Relaxed structures from a DFT study of H2O adsorbed on Mo/N-terminated β-Mo2N(001)

They can include metastable forms and reference structures, such as a clean host or a free molecule. Learned potentials proposed many of the starting structures, and made any amorphous part.

A slab (H2Mo72N36O), relaxed in rev-vdW-DF2 with the first 72 atoms held:
111
Lattice="12.0037 0 0 -3.0009 9.0027 0 0 0 25" pbc="T T F"
Mo 1.511 1.5 6
Mo 7.512 1.5 6
Mo -1.49 4.501 6
Mo 4.511 4.501 6
Mo 1.51 7.502 6
Mo 7.512 7.502 6
N 0.01 0 6.094
N 6.012 0 6.094
N 3.011 3.001 6.094
N 9.013 3.001 6.094
N 0.01 6.002 6.094
N 6.012 6.002 6.094
Mo 4.511 1.5 6.188
Mo 10.513 1.5 6.188
Mo 1.511 4.501 6.188
Mo 7.512 4.501 6.188
Mo -1.49 7.502 6.188
Mo 4.511 7.502 6.188
Mo 3.011 0 7.997
Mo 9.013 0 7.997
Mo 0.01 3.001 7.997
Mo 6.012 3.001 7.997
Mo 3.011 6.002 7.997
Mo 9.013 6.002 7.997
N 1.511 1.5 8.091
N 7.512 1.5 8.091
N -1.49 4.501 8.091
N 4.511 4.501 8.091
N 1.51 7.502 8.091
N 7.512 7.502 8.091
Mo 0.01 0 8.185
Mo 6.012 0 8.185
Mo 3.011 3.001 8.185
Mo 9.013 3.001 8.185
Mo 0.01 6.002 8.185
Mo 6.012 6.002 8.185
Mo 4.511 1.5 9.993
Mo 10.513 1.5 9.993
Mo 1.511 4.501 9.993
Mo 7.512 4.501 9.993
Mo -1.49 7.502 9.993
Mo 4.511 7.502 9.993
N 3.011 0 10.088
N 9.013 0 10.088
N 0.01 3.001 10.088
N 6.012 3.001 10.088
N 3.011 6.002 10.088
N 9.013 6.002 10.088
Mo 1.511 1.5 10.182
Mo 7.512 1.5 10.182
Mo -1.49 4.501 10.182
Mo 4.511 4.501 10.182
Mo 1.51 7.502 10.182
Mo 7.512 7.502 10.182
Mo 0.01 0 11.99
Mo 6.012 0 11.99
Mo 3.011 3.001 11.99
Mo 9.013 3.001 11.99
Mo 0.01 6.002 11.99
Mo 6.012 6.002 11.99
N 4.511 1.5 12.084
N 10.513 1.5 12.084
N 1.511 4.501 12.084
N 7.512 4.501 12.084
N -1.49 7.502 12.084
N 4.511 7.502 12.084
Mo 3.011 0 12.178
Mo 9.013 0 12.178
Mo 0.01 3.001 12.178
Mo 6.012 3.001 12.178
Mo 3.011 6.002 12.178
Mo 9.013 6.002 12.178
N 3.013 2.998 14.029
N 0.008 0.002 14.06
N 6.011 0.001 14.063
Mo 1.519 1.51 14.146
N 9.011 3.001 14.061
N 0.012 6 14.064
N 6.012 6.001 14.062
Mo 7.509 1.5 14.165
Mo -1.49 4.506 14.159
Mo 4.501 4.49 14.153
Mo 1.509 7.501 14.157
Mo 7.512 7.505 14.166
Mo 4.506 1.508 14.276
Mo 10.514 1.502 14.262
Mo 1.518 4.494 14.274
Mo 7.509 4.499 14.264
Mo -1.489 7.505 14.265
Mo 4.512 7.502 14.264
Mo 9.009 0.005 15.981
Mo -0.008 2.993 15.976
Mo 6.026 3.011 15.978
Mo 3.015 6.017 15.977
Mo 9.016 5.998 15.981
Mo 0.003 8.984 15.976
Mo 6.012 0.004 16.059
Mo 3.009 3.01 16.093
Mo 9.014 3 16.058
Mo 0.018 5.993 16.066
Mo 6.024 6.018 16.059
Mo 9.003 8.987 16.06
N 1.506 1.494 16.285
N 7.513 1.501 16.331
N -1.493 4.503 16.321
N 4.524 4.511 16.29
N 1.513 7.504 16.321
N 7.511 7.504 16.335
O 2.853 3.091 18.372
H 2.262 3.859 18.525
H 2.336 2.305 18.642

A slab (H2Mo72N36O), relaxed in rev-vdW-DF2 with the first 72 atoms held:
111
Lattice="12.0037 0 0 -3.0009 9.0027 0 0 0 25" pbc="T T F"
Mo 1.511 1.5 6
Mo 7.512 1.5 6
Mo -1.49 4.501 6
Mo 4.511 4.501 6
Mo 1.51 7.502 6
Mo 7.512 7.502 6
N 0.01 0 6.094
N 6.012 0 6.094
N 3.011 3.001 6.094
N 9.013 3.001 6.094
N 0.01 6.002 6.094
N 6.012 6.002 6.094
Mo 4.511 1.5 6.188
Mo 10.513 1.5 6.188
Mo 1.511 4.501 6.188
Mo 7.512 4.501 6.188
Mo -1.49 7.502 6.188
Mo 4.511 7.502 6.188
Mo 3.011 0 7.997
Mo 9.013 0 7.997
Mo 0.01 3.001 7.997
Mo 6.012 3.001 7.997
Mo 3.011 6.002 7.997
Mo 9.013 6.002 7.997
N 1.511 1.5 8.091
N 7.512 1.5 8.091
N -1.49 4.501 8.091
N 4.511 4.501 8.091
N 1.51 7.502 8.091
N 7.512 7.502 8.091
Mo 0.01 0 8.185
Mo 6.012 0 8.185
Mo 3.011 3.001 8.185
Mo 9.013 3.001 8.185
Mo 0.01 6.002 8.185
Mo 6.012 6.002 8.185
Mo 4.511 1.5 9.993
Mo 10.513 1.5 9.993
Mo 1.511 4.501 9.993
Mo 7.512 4.501 9.993
Mo -1.49 7.502 9.993
Mo 4.511 7.502 9.993
N 3.011 0 10.088
N 9.013 0 10.088
N 0.01 3.001 10.088
N 6.012 3.001 10.088
N 3.011 6.002 10.088
N 9.013 6.002 10.088
Mo 1.511 1.5 10.182
Mo 7.512 1.5 10.182
Mo -1.49 4.501 10.182
Mo 4.511 4.501 10.182
Mo 1.51 7.502 10.182
Mo 7.512 7.502 10.182
Mo 0.01 0 11.99
Mo 6.012 0 11.99
Mo 3.011 3.001 11.99
Mo 9.013 3.001 11.99
Mo 0.01 6.002 11.99
Mo 6.012 6.002 11.99
N 4.511 1.5 12.084
N 10.513 1.5 12.084
N 1.511 4.501 12.084
N 7.512 4.501 12.084
N -1.49 7.502 12.084
N 4.511 7.502 12.084
Mo 3.011 0 12.178
Mo 9.013 0 12.178
Mo 0.01 3.001 12.178
Mo 6.012 3.001 12.178
Mo 3.011 6.002 12.178
Mo 9.013 6.002 12.178
N 0.008 6.003 14.029
N 6.013 0 14.062
N 3.009 3.002 14.066
N 9.013 3.001 14.061
Mo -1.481 4.51 14.146
N 6.011 6.002 14.061
N -2.989 9.001 14.062
Mo 1.515 1.498 14.161
Mo 7.515 1.501 14.166
Mo 4.509 4.498 14.16
Mo 1.499 7.492 14.153
Mo 7.513 7.505 14.161
Mo 4.509 1.497 14.266
Mo 10.512 1.5 14.264
Mo 1.505 4.51 14.274
Mo 7.515 4.503 14.262
Mo -1.482 7.496 14.276
Mo 4.512 7.502 14.262
Mo 3.019 0.017 15.978
Mo 0.004 2.983 15.974
Mo 6.008 3.004 15.98
Mo 3.027 6.008 15.978
Mo 8.996 5.993 15.976
Mo 6.015 8.997 15.981
Mo 6.025 0.013 16.058
Mo 3.002 3.014 16.067
Mo 9 2.986 16.061
Mo 0.019 5.999 16.093
Mo 6.015 6.001 16.058
Mo -2.993 8.998 16.059
N 1.51 1.497 16.324
N 7.513 1.499 16.335
N -1.497 4.496 16.285
N 4.516 4.502 16.323
N 1.519 7.514 16.291
N 7.511 7.503 16.327
O 0.102 5.836 18.371
H 0.896 5.279 18.521
H -0.661 5.28 18.631

A slab (H2Mo72N36O), relaxed in rev-vdW-DF2 with the first 72 atoms held:
111
Lattice="12.0037 0 0 -3.0009 9.0027 0 0 0 25" pbc="T T F"
Mo 1.511 1.5 6
Mo 7.512 1.5 6
Mo -1.49 4.501 6
Mo 4.511 4.501 6
Mo 1.51 7.502 6
Mo 7.512 7.502 6
N 0.01 0 6.094
N 6.012 0 6.094
N 3.011 3.001 6.094
N 9.013 3.001 6.094
N 0.01 6.002 6.094
N 6.012 6.002 6.094
Mo 4.511 1.5 6.188
Mo 10.513 1.5 6.188
Mo 1.511 4.501 6.188
Mo 7.512 4.501 6.188
Mo -1.49 7.502 6.188
Mo 4.511 7.502 6.188
Mo 3.011 0 7.997
Mo 9.013 0 7.997
Mo 0.01 3.001 7.997
Mo 6.012 3.001 7.997
Mo 3.011 6.002 7.997
Mo 9.013 6.002 7.997
N 1.511 1.5 8.091
N 7.512 1.5 8.091
N -1.49 4.501 8.091
N 4.511 4.501 8.091
N 1.51 7.502 8.091
N 7.512 7.502 8.091
Mo 0.01 0 8.185
Mo 6.012 0 8.185
Mo 3.011 3.001 8.185
Mo 9.013 3.001 8.185
Mo 0.01 6.002 8.185
Mo 6.012 6.002 8.185
Mo 4.511 1.5 9.993
Mo 10.513 1.5 9.993
Mo 1.511 4.501 9.993
Mo 7.512 4.501 9.993
Mo -1.49 7.502 9.993
Mo 4.511 7.502 9.993
N 3.011 0 10.088
N 9.013 0 10.088
N 0.01 3.001 10.088
N 6.012 3.001 10.088
N 3.011 6.002 10.088
N 9.013 6.002 10.088
Mo 1.511 1.5 10.182
Mo 7.512 1.5 10.182
Mo -1.49 4.501 10.182
Mo 4.511 4.501 10.182
Mo 1.51 7.502 10.182
Mo 7.512 7.502 10.182
Mo 0.01 0 11.99
Mo 6.012 0 11.99
Mo 3.011 3.001 11.99
Mo 9.013 3.001 11.99
Mo 0.01 6.002 11.99
Mo 6.012 6.002 11.99
N 4.511 1.5 12.084
N 10.513 1.5 12.084
N 1.511 4.501 12.084
N 7.512 4.501 12.084
N -1.49 7.502 12.084
N 4.511 7.502 12.084
Mo 3.011 0 12.178
Mo 9.013 0 12.178
Mo 0.01 3.001 12.178
Mo 6.012 3.001 12.178
Mo 3.011 6.002 12.178
Mo 9.013 6.002 12.178
N 6.01 0.001 14.029
N 0.009 0 14.061
N 3.013 2.999 14.062
N 9.014 3 14.062
N 0.01 6.002 14.061
N 6.01 6.002 14.066
Mo 1.52 7.511 14.146
Mo 1.511 1.503 14.161
Mo 7.501 1.49 14.153
Mo -1.487 4.502 14.166
Mo 4.516 4.498 14.16
Mo 7.51 7.499 14.16
Mo 4.519 1.494 14.276
Mo 10.513 1.5 14.262
Mo 1.509 4.5 14.264
Mo 7.51 4.497 14.266
Mo -1.487 7.504 14.262
Mo 4.506 7.511 14.274
Mo 9.028 0.006 15.978
Mo 0.013 2.995 15.981
Mo 6.02 3.018 15.978
Mo 3.005 5.983 15.974
Mo 9.009 6.005 15.98
Mo -0.006 8.993 15.976
Mo 3.01 2.996 16.059
Mo 9.026 3.014 16.058
Mo -0.003 5.987 16.061
Mo 6.004 6.015 16.067
Mo -2.987 9.002 16.058
Mo 3.02 9 16.092
N 1.51 1.501 16.327
N 7.521 1.512 16.291
N -1.49 4.5 16.336
N 4.511 4.498 16.324
N 1.504 7.497 16.285
N 7.517 7.503 16.323
O 3.1 8.845 18.371
H 3.898 8.299 18.528
H 2.343 8.279 18.631

A slab (H2Mo72N36O), relaxed in rev-vdW-DF2 with the first 72 atoms held:
111
Lattice="12.0037 0 0 -3.0009 9.0027 0 0 0 25" pbc="T T F"
Mo 1.511 1.5 6
Mo 7.512 1.5 6
Mo -1.49 4.501 6
Mo 4.511 4.501 6
Mo 1.51 7.502 6
Mo 7.512 7.502 6
N 0.01 0 6.094
N 6.012 0 6.094
N 3.011 3.001 6.094
N 9.013 3.001 6.094
N 0.01 6.002 6.094
N 6.012 6.002 6.094
Mo 4.511 1.5 6.188
Mo 10.513 1.5 6.188
Mo 1.511 4.501 6.188
Mo 7.512 4.501 6.188
Mo -1.49 7.502 6.188
Mo 4.511 7.502 6.188
Mo 3.011 0 7.997
Mo 9.013 0 7.997
Mo 0.01 3.001 7.997
Mo 6.012 3.001 7.997
Mo 3.011 6.002 7.997
Mo 9.013 6.002 7.997
N 1.511 1.5 8.091
N 7.512 1.5 8.091
N -1.49 4.501 8.091
N 4.511 4.501 8.091
N 1.51 7.502 8.091
N 7.512 7.502 8.091
Mo 0.01 0 8.185
Mo 6.012 0 8.185
Mo 3.011 3.001 8.185
Mo 9.013 3.001 8.185
Mo 0.01 6.002 8.185
Mo 6.012 6.002 8.185
Mo 4.511 1.5 9.993
Mo 10.513 1.5 9.993
Mo 1.511 4.501 9.993
Mo 7.512 4.501 9.993
Mo -1.49 7.502 9.993
Mo 4.511 7.502 9.993
N 3.011 0 10.088
N 9.013 0 10.088
N 0.01 3.001 10.088
N 6.012 3.001 10.088
N 3.011 6.002 10.088
N 9.013 6.002 10.088
Mo 1.511 1.5 10.182
Mo 7.512 1.5 10.182
Mo -1.49 4.501 10.182
Mo 4.511 4.501 10.182
Mo 1.51 7.502 10.182
Mo 7.512 7.502 10.182
Mo 0.01 0 11.99
Mo 6.012 0 11.99
Mo 3.011 3.001 11.99
Mo 9.013 3.001 11.99
Mo 0.01 6.002 11.99
Mo 6.012 6.002 11.99
N 4.511 1.5 12.084
N 10.513 1.5 12.084
N 1.511 4.501 12.084
N 7.512 4.501 12.084
N -1.49 7.502 12.084
N 4.511 7.502 12.084
Mo 3.011 0 12.178
Mo 9.013 0 12.178
Mo 0.01 3.001 12.178
Mo 6.012 3.001 12.178
Mo 3.011 6.002 12.178
Mo 9.013 6.002 12.178
N 0.008 0.004 14.06
N 3.007 3.001 14.059
N 9.014 2.999 14.06
N 0.008 5.999 14.059
N 6.012 6 14.062
N 3.012 9.002 14.062
Mo 1.506 1.505 14.17
Mo 7.513 1.498 14.16
Mo -1.491 4.504 14.166
Mo 4.51 4.503 14.157
Mo 1.511 7.501 14.153
Mo 7.509 7.505 14.156
Mo 4.511 1.498 14.262
Mo 10.509 1.496 14.27
Mo 1.513 4.503 14.269
Mo 7.515 4.503 14.264
Mo -1.49 7.503 14.262
Mo 4.514 7.504 14.266
Mo 9.013 0.002 15.98
Mo 0.012 3.005 16.01
Mo 6.011 2.998 15.981
Mo 3 5.989 15.989
Mo 9.01 6.004 15.984
Mo 0.013 9 15.987
Mo 6.01 0.005 16.06
Mo 3.043 3.003 16.057
Mo 8.995 3.004 16.055
Mo 0.015 6.029 16.058
Mo 6.015 5.999 16.06
Mo -2.987 8.972 16.056
N 1.524 1.488 16.315
N 7.511 1.501 16.331
N -1.504 4.518 16.307
N 4.522 4.504 16.326
N 1.522 7.506 16.32
N 7.504 7.503 16.328
O 0.111 3.059 18.304
H 0.734 2.337 18.527
H 0.613 3.889 18.458
